Relaxed point defects in S3Sr5Te2 (R-3m)

Each is one defect in a periodic cell, named by the atoms that it adds and removes. Nearby atoms may have rearranged, and its site needn't be the most stable one. Unless it was free, the lattice is the bulk crystal's, which may come from another functional.

One S vacancy (S20Sr35Te14), relaxed in r2SCAN+rVV10:
69
Lattice="8.8542 7.668 0 -19.9219 -3.834 0 0 -2.556 18.1924" pbc="T T T"
S -0.001 0 0.002
S -2.213 3.835 0.002
S 2.214 3.833 0.002
Sr -17.684 -2.572 1.668
Sr -13.277 -2.553 1.678
Sr -11.072 1.281 1.678
Sr -6.641 1.278 1.679
Sr -2.239 1.265 1.667
Sr 0.001 5.14 1.667
Sr 4.427 5.107 1.678
S -15.484 -1.278 3.36
S -11.074 -1.267 3.36
S -6.629 -1.269 3.359
S -8.851 2.541 3.359
S -4.441 2.561 3.359
S 6.634 6.38 3.36
Sr -13.282 0 5.037
Sr -8.849 -0.011 5.037
Sr -4.42 0.01 5.037
Sr 0 -0.033 5.049
Sr -6.652 3.835 5.037
Sr -2.242 3.85 5.049
Sr 2.242 3.851 5.049
Te -13.288 -2.555 7.074
Te -8.854 -2.56 7.074
Te -11.066 1.272 7.074
Te -6.641 1.278 7.071
Te -2.21 1.28 7.073
Te 2.21 1.28 7.073
Te 4.431 5.118 7.074
Sr -11.067 -1.282 9.101
Sr -6.643 -1.277 9.098
Sr -2.21 -1.275 9.101
Sr -8.852 2.557 9.097
Sr -4.427 2.554 9.097
Sr 0 2.556 9.099
Sr 4.423 2.558 9.101
Te -15.495 -3.834 11.125
Te -13.281 0.001 11.126
Te -8.855 0.001 11.126
Te -4.427 0 11.126
Te 0.002 0 11.127
Te -2.214 3.832 11.127
Te 2.213 3.835 11.127
Sr -13.282 -2.556 13.153
Sr -8.854 -2.556 13.154
Sr -4.427 -2.555 13.154
Sr -11.068 1.279 13.156
Sr -6.642 1.278 13.154
Sr -2.212 1.277 13.155
Sr 2.213 1.277 13.156
S -17.708 -5.112 14.834
S -11.068 -1.278 14.831
S -6.641 -1.278 14.832
S -2.214 -1.278 14.834
S -4.427 2.556 14.831
S 0 2.556 14.834
S 4.427 2.556 14.832
Sr -15.493 -3.832 16.509
Sr -11.071 -3.833 16.509
Sr -8.855 0 16.508
Sr -4.427 0.001 16.508
Sr 0 0 16.52
Sr 2.215 3.833 16.508
Sr 6.642 3.831 16.509
S -13.281 -2.556 18.187
S -8.854 -2.556 18.189
S -4.427 -2.556 18.189
S -6.641 1.278 18.189
